Relaxed structures: P-3m1 Ba3MgNb2O9(01-11) on P42/ncm AuBr(001)

1 cell of Ba3MgNb2O9(01-11) on 3 of AuBr(001), with [2-1-10] along [110]; the film is strained by +2.7% and +2.5% in the plane and −1.5% along its normal. The learned potential PET-MAD placed the film on the substrate, for up to three pairs of terminations. DFT then relaxed up to 6 Å on each side of the interface, with the rest of the substrate held and the rest of the film rigid, and the same atoms of each slab alone.

The interface (18 Au, 15 Ba, 18 Br, 5 Mg, 10 Nb and 45 O atoms), relaxed in r2SCAN+rVV10:
111
Lattice="4.1836 4.1836 0 -8.3673 4.1836 0 0 0 51.2" pbc="T T F"
Br 0.002 2.089 6.894
Br -4.181 6.273 6.894
Br 0.002 6.273 6.894
Au -5.226 3.131 8.889
Au -1.042 3.131 8.889
Au -7.319 5.225 8.887
Au -3.136 5.225 8.887
Au 1.048 5.225 8.887
Au -5.226 7.315 8.889
Br -6.273 4.176 10.873
Br -2.089 4.176 10.873
Br 2.095 4.176 10.873
Br -4.184 2.092 13.175
Br 0 2.092 13.175
Br -4.184 6.276 13.175
Au -1.046 1.046 15.162
Au -3.138 3.138 15.162
Au 1.046 3.138 15.162
Au -5.23 5.23 15.162
Au -1.046 5.23 15.162
Au -3.138 7.321 15.162
Br -6.276 4.184 17.148
Br -2.092 4.184 17.148
Br 2.092 4.184 17.148
Br -4.248 6.274 19.434
Br -0.072 6.272 19.438
Br -0.097 2.119 19.514
Au 0.94 0.975 21.424
Au -5.36 3.093 21.423
Au 3.018 3.09 21.403
Au -3.209 5.125 21.395
Au 0.94 5.156 21.407
Au -1.248 3.163 21.505
Br -6.488 4.021 23.448
Br 1.901 4.017 23.423
Br -2.423 4.061 23.588
O -3.079 4.209 26.099
O 1.031 4.083 26.201
O -7.46 4.188 26.245
Ba -5.055 6.089 26.233
Ba -1.041 2.047 26.262
Ba -1.03 6.118 26.264
O -3.107 1.904 28.133
O -5.308 4.115 28.123
Mg -3.083 4.072 28.136
Nb 1.056 4.122 28.107
O 1.072 2.037 28.177
Nb -7.242 4.066 28.173
O -0.917 4.083 28.174
O 3.107 4.094 28.186
O -3.128 6.305 28.166
O -7.353 4.157 30.124
Ba -1.02 2.006 30.201
O -3.104 4.075 30.208
O 1.044 4.125 30.193
Ba -5.211 6.208 30.194
Ba -1.017 6.182 30.191
Nb -3.174 4.155 32.121
O -3.126 2.017 32.178
O 1.038 2.121 32.183
Mg -7.308 4.105 32.178
O -5.109 4.104 32.174
O -1.03 4.105 32.179
Nb 1.106 4.055 32.234
O 3.044 4.11 32.182
O -3.102 6.091 32.172
O 1.036 4.132 34.148
Ba -1.037 2.018 34.179
O -7.278 4.076 34.225
O -3.121 4.105 34.187
Ba -5.207 6.185 34.193
Ba -1.031 6.193 34.187
Nb -7.351 4.149 36.138
O 1.088 1.902 36.189
O -3.139 2.115 36.2
O -5.208 4.099 36.196
O -1.134 4.104 36.199
Mg 1.065 4.099 36.195
O 3.265 4.098 36.191
O -3.12 6.195 36.195
Nb -3.071 4.049 36.251
Ba -1.018 1.996 38.21
O -7.298 4.099 38.204
O -3.142 4.127 38.165
O 1.095 4.07 38.242
Ba -5.209 6.187 38.204
Ba -1.031 6.195 38.196
Nb 1.027 4.137 40.119
O -3.096 1.881 40.201
O 1.073 2.015 40.21
O -5.32 4.108 40.214
Mg -3.118 4.096 40.198
O -0.9 4.077 40.203
O 3.155 4.094 40.209
O -3.13 6.3 40.215
Nb -7.247 4.043 40.279
O -7.33 4.127 42.194
O -3.082 4.062 42.224
O 1.08 4.088 42.233
Ba -1.002 1.984 42.322
Ba -5.199 6.177 42.331
Ba -1.03 6.193 42.337
Nb -3.139 4.121 44.075
Nb 1.109 4.058 44.12
O -3.111 1.988 44.19
O 1.049 2.161 44.234
Mg -7.298 4.095 44.207
O -5.043 4.065 44.194
O -1.006 4.094 44.186
O 3.004 4.115 44.236
O -3.083 6.024 44.196

The strained slab of P-3m1 Ba3MgNb2O9(01-11) alone (15 Ba, 5 Mg, 10 Nb and 45 O atoms), relaxed in r2SCAN+rVV10:
75
Lattice="4.1836 4.1836 0 -8.3673 4.1836 0 0 0 32" pbc="T T F"
O -3.342 4.006 6.938
O 0.972 4.133 7.009
O -7.421 4.166 7.048
Ba -1.231 2.118 7.121
Ba -5.151 6.034 7.114
Ba -1.037 6.288 7.141
Nb 0.95 4.117 8.917
O -3.188 1.896 9.014
O 0.966 2.048 8.982
Nb -7.372 4.068 8.995
O -5.42 4.131 9.031
Mg -3.183 4.099 8.97
O -1.014 4.096 8.97
O 3.035 4.097 8.977
O -3.225 6.3 8.986
Ba -1.12 2.003 11.04
O -3.183 4.083 11.042
O 0.96 4.104 11.013
O -7.467 4.159 10.954
Ba -5.319 6.202 11.033
Ba -1.118 6.191 11.025
O -3.22 2.018 13.009
O 0.944 2.121 13.014
Mg -7.403 4.106 13.009
O -5.203 4.105 13.006
O -1.125 4.106 13.01
O 2.949 4.111 13.014
Nb -3.268 4.155 12.952
O -3.196 6.092 13.003
Nb 1.012 4.056 13.065
Ba -1.131 2.018 15.01
O -3.215 4.106 15.018
O 0.942 4.133 14.979
Ba -5.302 6.186 15.025
Ba -1.125 6.193 15.018
O -7.372 4.077 15.056
O 0.994 1.902 17.02
O -3.234 2.115 17.031
Nb -7.446 4.149 16.969
O -5.302 4.1 17.027
O -1.228 4.105 17.03
Mg 0.97 4.1 17.026
O 3.17 4.099 17.023
O -3.214 6.195 17.026
Nb -3.166 4.05 17.082
Ba -1.112 1.996 19.041
O -7.393 4.1 19.035
O -3.236 4.127 18.996
Ba -5.303 6.187 19.035
Ba -1.125 6.196 19.027
O 1.001 4.071 19.073
O -3.19 1.882 21.032
O 0.978 2.015 21.041
O -5.414 4.109 21.045
Mg -3.213 4.097 21.029
O -0.994 4.078 21.034
Nb 0.932 4.137 20.95
O 3.06 4.095 21.04
O -3.225 6.301 21.046
Nb -7.342 4.043 21.11
O -7.425 4.128 23.025
O -3.176 4.063 23.055
O 0.986 4.089 23.065
Ba -1.097 1.985 23.153
Ba -5.293 6.178 23.162
Ba -1.124 6.194 23.168
Nb -3.234 4.122 24.906
O -3.205 1.988 25.021
Mg -7.392 4.096 25.038
O -5.137 4.066 25.025
O -1.1 4.094 25.017
Nb 1.015 4.059 24.951
O -3.178 6.024 25.027
O 0.954 2.162 25.065
O 2.909 4.115 25.068

The interface (18 Au, 15 Ba, 18 Br, 5 Mg, 10 Nb and 45 O atoms), relaxed in r2SCAN+rVV10:
111
Lattice="4.1836 4.1836 0 -8.3673 4.1836 0 0 0 50.4" pbc="T T F"
Br 0.002 2.089 6.52
Br -4.181 6.273 6.52
Br 0.002 6.273 6.52
Au -5.226 3.131 8.515
Au -1.042 3.131 8.515
Au -7.319 5.225 8.513
Au -3.136 5.225 8.513
Au 1.048 5.225 8.513
Au -5.226 7.315 8.515
Br -6.273 4.176 10.499
Br -2.089 4.176 10.499
Br 2.095 4.176 10.499
Br -4.184 2.092 12.802
Br 0 2.092 12.802
Br -4.184 6.276 12.802
Au -1.046 1.046 14.788
Au -3.138 3.138 14.788
Au 1.046 3.138 14.788
Au -5.23 5.23 14.788
Au -1.046 5.23 14.788
Au -3.138 7.321 14.788
Br -6.276 4.184 16.774
Br -2.092 4.184 16.774
Br 2.092 4.184 16.774
Br -4.162 2.112 19.092
Br 0.006 2.128 19.083
Br -4.146 6.281 19.073
Au -5.119 7.418 21.046
Au 1.148 1.154 21.052
Au -5.134 3.244 21.069
Au -0.951 3.247 21.078
Au -3.029 5.327 21.072
Au 1.153 5.32 21.069
Br -6.001 4.484 23.038
Br 2.402 4.455 23.034
Br -1.82 4.463 23.062
O -0.442 3.564 25.748
O -2.667 1.349 25.765
O 1.565 1.611 25.761
Mg -2.784 3.484 25.772
O -4.92 3.598 25.797
Nb 1.417 3.594 25.828
O -2.71 5.81 25.805
O -4.675 7.828 25.756
Nb -6.868 3.497 25.885
Ba -4.791 5.644 27.647
Ba -0.624 1.486 27.661
O -6.894 3.638 27.737
O 1.52 3.592 27.723
Ba -0.613 5.655 27.66
O -2.645 3.534 27.78
O -4.663 3.559 29.748
Nb -2.743 3.619 29.688
O -0.564 3.583 29.745
O -2.667 5.55 29.744
O -2.675 1.483 29.759
O 1.487 1.603 29.76
Nb 1.537 3.53 29.841
Mg -6.88 3.572 29.766
O 3.472 3.595 29.758
O 1.478 3.601 31.719
Ba -0.595 1.486 31.751
O -6.836 3.544 31.796
O -2.679 3.573 31.758
Ba -4.766 5.653 31.765
Ba -0.589 5.661 31.759
Nb -6.909 3.617 33.709
O -2.697 1.583 33.772
Nb -2.629 3.517 33.823
O -4.766 3.567 33.767
O -0.692 3.573 33.771
Mg 1.507 3.568 33.766
O -6.837 5.553 33.761
O -2.678 5.663 33.767
O -4.661 7.75 33.763
O -2.7 3.595 35.736
Ba -0.576 1.464 35.782
O 1.537 3.538 35.813
O -6.856 3.567 35.775
Ba -4.767 5.655 35.775
Ba -0.589 5.664 35.768
Nb 1.464 3.611 37.726
O -2.648 1.364 37.778
Nb -6.807 3.511 37.839
O -4.87 3.567 37.788
Mg -2.671 3.562 37.783
O -0.471 3.561 37.78
O -6.856 5.657 37.784
O -2.692 5.761 37.789
O -4.76 7.745 37.784
Ba -0.588 1.48 39.765
O -2.614 3.503 39.844
O -6.882 3.589 39.75
O 1.51 3.563 39.783
Ba -0.569 5.649 39.778
Ba -4.768 5.658 39.78
O -2.675 1.441 41.83
O 1.497 1.582 41.803
O -4.657 3.548 41.79
Mg -6.872 3.58 41.816
Nb -2.697 3.594 41.808
O -0.555 3.561 41.833
O 3.493 3.573 41.805
O -2.658 5.548 41.794
Nb 1.525 3.553 41.883
Ba -4.758 5.647 43.644
Ba -0.436 1.331 43.689
Ba -0.76 5.846 43.702
O -2.669 3.546 43.757
O 1.541 3.53 43.79
O -6.847 3.559 43.856

The strained slab of P-3m1 Ba3MgNb2O9(01-11) alone (15 Ba, 5 Mg, 10 Nb and 45 O atoms), relaxed in r2SCAN+rVV10:
75
Lattice="4.1836 4.1836 0 -8.3673 4.1836 0 0 0 32" pbc="T T F"
O -2.62 1.367 6.941
O 1.577 1.603 6.978
O -4.898 3.643 6.985
Mg -2.701 3.559 6.989
O -0.396 3.601 6.959
O -2.672 5.859 7.013
O -4.683 7.839 6.974
Nb -6.824 3.563 7.11
Nb 1.481 3.634 7.058
Ba -0.585 1.532 8.867
O 1.547 3.631 8.94
Ba -4.742 5.683 8.851
Ba -0.569 5.698 8.852
O -2.615 3.565 8.991
O -6.857 3.666 8.956
Nb -2.705 3.657 10.905
O -2.642 1.514 10.974
O 1.519 1.641 10.972
Mg -6.841 3.61 10.985
O -4.626 3.594 10.964
O -0.534 3.617 10.96
O 3.506 3.628 10.972
O -2.632 5.585 10.957
Nb 1.574 3.568 11.061
O 1.512 3.637 12.936
Ba -0.561 1.522 12.968
O -6.802 3.58 13.013
O -2.644 3.61 12.975
Ba -4.731 5.69 12.982
Ba -0.555 5.697 12.975
Nb -6.875 3.653 14.926
O -2.663 1.619 14.989
O -4.732 3.604 14.984
Nb -2.595 3.554 15.039
O -0.658 3.609 14.988
Mg 1.541 3.604 14.983
O -6.803 5.59 14.977
O -2.644 5.699 14.984
O -4.626 7.787 14.98
Ba -0.542 1.5 16.999
O -6.822 3.604 16.992
O -2.665 3.631 16.953
O 1.572 3.575 17.03
Ba -4.732 5.691 16.992
Ba -0.555 5.7 16.985
Nb 1.498 3.647 18.943
O -2.614 1.4 18.994
O -4.835 3.603 19.005
Mg -2.637 3.598 19
O -0.437 3.597 18.997
O -6.821 5.693 19.001
O -2.657 5.797 19.006
O -4.726 7.781 19.001
Nb -6.773 3.548 19.056
Ba -0.553 1.517 20.982
O -6.848 3.626 20.967
O 1.544 3.6 21
Ba -4.733 5.695 20.997
Ba -0.535 5.685 20.994
O -2.579 3.54 21.061
O -2.64 1.478 23.047
O 1.531 1.619 23.02
Mg -6.838 3.616 23.033
O -4.623 3.585 23.007
Nb -2.663 3.63 23.025
O -0.521 3.598 23.05
O 3.527 3.609 23.022
O -2.624 5.585 23.011
Nb 1.559 3.59 23.099
Ba -0.401 1.368 24.906
Ba -4.724 5.684 24.861
Ba -0.726 5.883 24.919
O -2.635 3.583 24.974
O 1.576 3.567 25.006
O -6.812 3.595 25.073
